Relaxed surfaces of PtBiSe (P213)

Miller indices refer to the conventional cell with roughly a = 6.5 Å. A slab's termination, or an adsorbate's site, needn't be the most stable one. Unless it was free, the lattice is the bulk crystal's, which may come from another functional.

A (100) slab with C added as an adsorbate (8 Bi, 1 C, 8 Pt and 8 Se atoms), relaxed in RPBE with the first 16 atoms held:
25
Lattice="6.6034 0 0 0 6.6034 0 0 0 26.0649" pbc="T T F"
Bi 0.95 5.538 5.952
Se 2.473 2.307 6.117
Pt 3.348 6.57 6.887
Pt 0.226 3.102 7.057
Se 5.894 0.675 7.507
Bi 4.191 4.032 7.552
Bi 2.46 0.965 9.321
Se 0.848 4.27 9.386
Pt 6.551 0.063 10.096
Pt 3.236 3.526 10.201
Bi 5.777 2.61 10.945
Se 4.104 5.962 10.976
Se 2.499 2.661 12.589
Bi 0.827 5.912 12.62
Pt 3.367 0.224 13.363
Pt 0.052 3.365 13.469
Se 5.777 0.96 14.177
Bi 4.143 4.289 14.216
Se 0.651 4.083 15.971
Bi 2.49 0.668 16.09
Pt 6.349 0.03 16.446
Pt 3.166 3.466 16.693
C 3.643 5.355 17.163
Bi 5.592 2.443 17.653
Se 4.934 5.882 18.418

A (100) slab with C added as an adsorbate (8 Bi, 1 C, 8 Pt and 8 Se atoms), relaxed in RPBE with the first 16 atoms held:
25
Lattice="6.6034 0 0 0 6.6034 0 0 0 26.0649" pbc="T T F"
Bi 0.95 5.538 5.952
Se 2.473 2.307 6.117
Pt 3.348 6.57 6.887
Pt 0.226 3.102 7.057
Se 5.894 0.675 7.507
Bi 4.191 4.032 7.552
Bi 2.46 0.965 9.321
Se 0.848 4.27 9.386
Pt 6.551 0.063 10.096
Pt 3.236 3.526 10.201
Bi 5.777 2.61 10.945
Se 4.104 5.962 10.976
Se 2.499 2.661 12.589
Bi 0.827 5.912 12.62
Pt 3.367 0.224 13.363
Pt 0.052 3.365 13.469
Se 5.791 0.937 14.176
Bi 4.124 4.267 14.287
Bi 2.4 0.717 15.975
Se 0.649 4.014 15.991
Pt 6.179 6.541 16.527
Pt 3.047 3.265 16.68
Bi 5.504 2.398 17.616
C 4.952 5.868 17.729
Se 3.724 5.014 18.676

A (100) slab (8 Bi, 8 Pt and 8 Se atoms), relaxed in RPBE with the first 16 atoms held:
24
Lattice="6.6034 0 0 0 6.6034 0 0 0 26.0649" pbc="T T F"
Bi 0.95 5.538 5.952
Se 2.473 2.307 6.117
Pt 3.348 6.57 6.887
Pt 0.226 3.102 7.057
Se 5.894 0.675 7.507
Bi 4.191 4.032 7.552
Bi 2.46 0.965 9.321
Se 0.848 4.27 9.386
Pt 6.551 0.063 10.096
Pt 3.236 3.526 10.201
Bi 5.777 2.61 10.945
Se 4.104 5.962 10.976
Se 2.499 2.661 12.589
Bi 0.827 5.912 12.62
Pt 3.367 0.224 13.363
Pt 0.052 3.365 13.469
Se 5.756 0.964 14.181
Bi 4.143 4.267 14.244
Bi 2.408 0.725 16.011
Se 0.707 3.966 16.053
Pt 6.371 6.4 16.506
Pt 3.257 3.258 16.674
Se 4.125 5.603 17.444
Bi 5.654 2.233 17.612

A (100) slab with CH3 added as an adsorbate (8 Bi, 1 C, 3 H, 8 Pt and 8 Se atoms), relaxed in RPBE with the first 16 atoms held:
28
Lattice="6.6034 0 0 0 6.6034 0 0 0 26.0649" pbc="T T F"
Bi 0.95 5.538 5.952
Se 2.473 2.307 6.117
Pt 3.348 6.57 6.887
Pt 0.226 3.102 7.057
Se 5.894 0.675 7.507
Bi 4.191 4.032 7.552
Bi 2.46 0.965 9.321
Se 0.848 4.27 9.386
Pt 6.551 0.063 10.096
Pt 3.236 3.526 10.201
Bi 5.777 2.61 10.945
Se 4.104 5.962 10.976
Se 2.499 2.661 12.589
Bi 0.827 5.912 12.62
Pt 3.367 0.224 13.363
Pt 0.052 3.365 13.469
Se 5.769 0.899 14.243
Bi 4.15 4.279 14.2
Bi 2.426 0.894 15.951
Se 0.722 4.106 15.983
Pt 6.431 0.064 16.667
Pt 3.226 3.433 16.656
Se 4.036 5.767 17.424
Bi 5.652 2.546 17.639
H 0.966 5.343 18.715
C 0.462 6.317 18.671
H 1.169 0.485 19.007
H 6.201 6.306 19.347
